Relaxed structures: Pm-3m Ni3Ge(100) on P4/ncc Sr3SiO5(100)

6 cells of Ni3Ge(100) on 1 of Sr3SiO5(100), with [010] along [010]; the film is strained by +2.1% and −2.0% in the plane and +0.2% along its normal. The learned potential PET-MAD placed the film on the substrate, for up to three pairs of terminations. DFT then relaxed up to 6 Å on each side of the interface, with the rest of the substrate held and the rest of the film rigid, and the same atoms of each slab alone.

The strained slab of Pm-3m Ni3Ge(100) alone (24 Ge and 72 Ni atoms), relaxed in r2SCAN+rVV10:
96
Lattice="6.9025 0 0 0 10.7872 0 0 0 25.6" pbc="T T F"
Ge 3.342 0.267 6.708
Ge 6.793 0.267 6.708
Ni 1.616 2.065 6.654
Ni 5.068 2.065 6.654
Ge 3.342 3.863 6.708
Ge 6.793 3.863 6.708
Ni 1.616 5.661 6.654
Ni 5.068 5.661 6.654
Ge 3.342 7.459 6.708
Ge 6.793 7.459 6.708
Ni 1.616 9.257 6.654
Ni 5.068 9.257 6.654
Ni 1.617 0.267 8.417
Ni 5.068 0.267 8.417
Ni 3.342 2.065 8.401
Ni 6.793 2.065 8.401
Ni 1.617 3.863 8.417
Ni 5.068 3.863 8.417
Ni 3.342 5.661 8.401
Ni 6.793 5.661 8.401
Ni 1.617 7.459 8.417
Ni 5.068 7.459 8.417
Ni 3.342 9.257 8.401
Ni 6.793 9.257 8.401
Ge 3.342 0.268 10.216
Ge 6.793 0.268 10.216
Ni 1.617 2.065 10.16
Ni 5.068 2.065 10.16
Ge 3.342 3.863 10.216
Ge 6.793 3.863 10.216
Ni 1.617 5.661 10.16
Ni 5.068 5.661 10.16
Ge 3.342 7.459 10.216
Ge 6.793 7.459 10.216
Ni 1.617 9.257 10.16
Ni 5.068 9.257 10.16
Ni 1.617 0.268 11.941
Ni 5.068 0.268 11.941
Ni 3.342 2.065 11.941
Ni 6.793 2.065 11.941
Ni 1.617 3.863 11.941
Ni 5.068 3.863 11.941
Ni 3.342 5.661 11.941
Ni 6.793 5.661 11.941
Ni 1.617 7.459 11.941
Ni 5.068 7.459 11.941
Ni 3.342 9.257 11.941
Ni 6.793 9.257 11.941
Ge 3.342 0.268 13.707
Ge 6.793 0.268 13.707
Ni 1.617 2.065 13.707
Ni 5.068 2.065 13.707
Ge 3.342 3.863 13.707
Ge 6.793 3.863 13.707
Ni 1.617 5.661 13.707
Ni 5.068 5.661 13.707
Ge 3.342 7.459 13.707
Ge 6.793 7.459 13.707
Ni 1.617 9.257 13.707
Ni 5.068 9.257 13.707
Ni 1.614 0.267 15.457
Ni 5.066 0.267 15.457
Ni 3.342 2.065 15.464
Ni 6.793 2.065 15.464
Ni 1.614 3.863 15.457
Ni 5.066 3.863 15.457
Ni 3.342 5.661 15.464
Ni 6.793 5.661 15.464
Ni 1.614 7.459 15.457
Ni 5.066 7.459 15.457
Ni 3.342 9.256 15.464
Ni 6.793 9.256 15.464
Ge 3.341 0.267 17.224
Ge 6.792 0.267 17.224
Ni 1.617 2.067 17.217
Ni 5.068 2.067 17.217
Ge 3.341 3.863 17.224
Ge 6.792 3.863 17.224
Ni 1.617 5.662 17.217
Ni 5.068 5.662 17.217
Ge 3.341 7.458 17.224
Ge 6.792 7.458 17.224
Ni 1.617 9.258 17.217
Ni 5.068 9.258 17.217
Ni 1.615 0.268 18.873
Ni 5.066 0.268 18.873
Ni 3.342 2.065 18.898
Ni 6.793 2.065 18.898
Ni 1.615 3.863 18.873
Ni 5.066 3.863 18.873
Ni 3.342 5.661 18.898
Ni 6.793 5.661 18.898
Ni 1.615 7.459 18.873
Ni 5.066 7.459 18.873
Ni 3.342 9.256 18.898
Ni 6.793 9.256 18.898
